Relaxed surfaces of HfSn6Te8 (R-3)

Miller indices refer to the conventional cell with roughly a = 10.3 Å, c = 16.7 Å. A slab's termination, or an adsorbate's site, needn't be the most stable one. Unless it was free, the lattice is the bulk crystal's, which may come from another functional.

A (0001) slab (2 Hf, 12 Sn and 16 Te atoms), relaxed in r2SCAN+rVV10:
30
Lattice="10.1923 0 0 -5.0962 8.8268 0 0 0 24.257" pbc="T T F"
Te 1.01 2.14 7.475
Te -3.748 6.882 7.475
Te 2.738 8.632 7.475
Te 5.096 2.942 8.359
Sn -1.29 3.668 8.496
Sn 2.564 5.876 8.496
Sn -1.275 8.11 8.496
Hf 0 0 9.169
Sn 6.345 0.721 9.826
Sn 2.548 2.971 9.826
Sn 6.395 5.134 9.826
Te 0 5.885 9.934
Te 2.382 0.222 10.87
Te 8.809 1.952 10.87
Te 4.098 6.653 10.87
Te 1.383 3.933 13.387
Te -2.382 5.662 13.387
Te 0.999 8.059 13.387
Te 0 0 14.323
Sn 3.798 0.75 14.431
Sn 7.644 2.914 14.431
Sn 3.847 5.163 14.431
Hf 0 5.885 15.088
Sn 7.628 0.009 15.761
Sn 1.29 2.216 15.761
Sn 6.371 6.602 15.761
Te 5.096 2.942 15.898
Te -1.01 3.745 16.782
Te 2.358 6.08 16.782
Te -1.348 7.829 16.782

A (01-15) slab (4 Hf, 24 Sn and 32 Te atoms), relaxed in r2SCAN+rVV10:
60
Lattice="10.1923 0 0 5.0962 15.8412 0 0 0 29.5601" pbc="T T F"
Te 11.277 7.935 7.715
Sn 8.468 8.556 7.975
Te 7.968 5.61 8.219
Te 1.598 3.991 9.044
Sn 3.947 5.801 9.542
Hf 10.272 6.277 9.793
Sn 12.385 9.731 10.18
Sn 7.587 3.543 10.302
Te 11.218 15.51 10.708
Te 8.906 8.759 10.829
Sn 6.233 7.638 11.107
Te 5.059 10.275 11.083
Te 10.236 0.723 11.225
Sn 3.847 1.54 11.157
Te 12.493 7.17 11.562
Te 5.106 4.167 11.695
Te 7.919 13.343 11.663
Sn 1.315 3.288 11.877
Te 9.176 5.011 12.236
Sn 7.705 1.321 12.558
Te 11.543 11.716 12.557
Sn 14.077 13.162 12.726
Hf 10.276 14.271 13.098
Sn 7.503 11.064 13.463
Sn 6.399 15.072 13.452
Sn 3.868 9.373 13.901
Te 3.769 0.801 13.993
Te 6.115 7.445 14.111
Te 10.169 8.356 14.564
Te 12.653 15.052 14.57
Te 2.635 5.114 14.99
Te 5.119 11.809 14.996
Te 9.173 12.721 15.449
Te 6.424 3.523 15.567
Sn 11.421 10.792 15.659
Sn 8.889 5.094 16.108
Sn 7.786 9.101 16.097
Hf 5.012 5.894 16.462
Sn 11.404 7.003 16.834
Sn 2.488 3.003 17.002
Te 3.745 8.45 17.003
Te 6.112 15.154 17.324
Sn 8.877 1.036 17.683
Te 5.087 0.157 17.865
Te 7.37 6.823 17.897
Te 12.988 12.995 17.998
Te 10.149 3.601 18.335
Sn 6.346 2.784 18.403
Te 10.23 9.89 18.477
Sn 9.055 12.527 18.453
Te 6.382 11.406 18.731
Te 4.071 4.656 18.852
Sn 2.605 0.781 19.258
Sn 13.096 10.435 19.38
Hf 5.017 13.888 19.767
Sn 11.342 14.365 20.018
Te 8.594 0.333 20.516
Te 7.32 14.555 21.341
Sn 6.82 11.609 21.585
Te 4.011 12.231 21.845

A (10-14) slab (3 Hf, 18 Sn and 24 Te atoms), relaxed in r2SCAN+rVV10:
45
Lattice="10.1923 0 0 0 13.1541 0 0 0 27.6698" pbc="T T F"
Te 8.833 8.743 7.436
Sn 2.475 10.232 7.796
Te 2.38 7.296 8.162
Sn 6.218 8.209 8.761
Te 5.09 10.823 8.847
Te 9.172 5.142 9.309
Sn 8.525 10.89 9.372
Hf 0.107 7.834 9.787
Te 1.092 10.475 10.422
Te 5.068 4.91 10.465
Sn 3.783 7.582 10.755
Sn 1.258 4.219 10.899
Te 7.77 8.588 11.308
Te 3.744 0.94 11.437
Sn 7.617 5.578 11.719
Sn 7.634 2.397 11.985
Te 1.318 6.814 12.232
Te 7.495 12.629 12.26
Sn 3.773 3.573 12.754
Sn 1.248 0.3 12.853
Te 0.005 2.964 13.246
Te 4.139 10.419 13.252
Hf 5.096 13.129 13.835
Te 6.053 2.686 14.418
Te 10.187 10.141 14.424
Sn 8.945 12.805 14.817
Sn 6.419 9.532 14.916
Te 2.697 0.476 15.41
Te 8.874 6.291 15.437
Sn 2.558 10.708 15.685
Sn 2.576 7.527 15.951
Te 6.449 12.165 16.233
Te 2.422 4.517 16.362
Sn 8.934 8.886 16.771
Sn 6.409 5.523 16.914
Te 9.1 2.63 17.247
Te 5.125 8.195 17.204
Hf 10.085 5.271 17.883
Sn 1.667 2.215 18.298
Te 1.021 7.963 18.361
Te 5.102 2.282 18.823
Sn 3.974 4.896 18.909
Te 7.812 5.809 19.507
Sn 7.717 2.872 19.873
Te 1.36 4.362 20.234
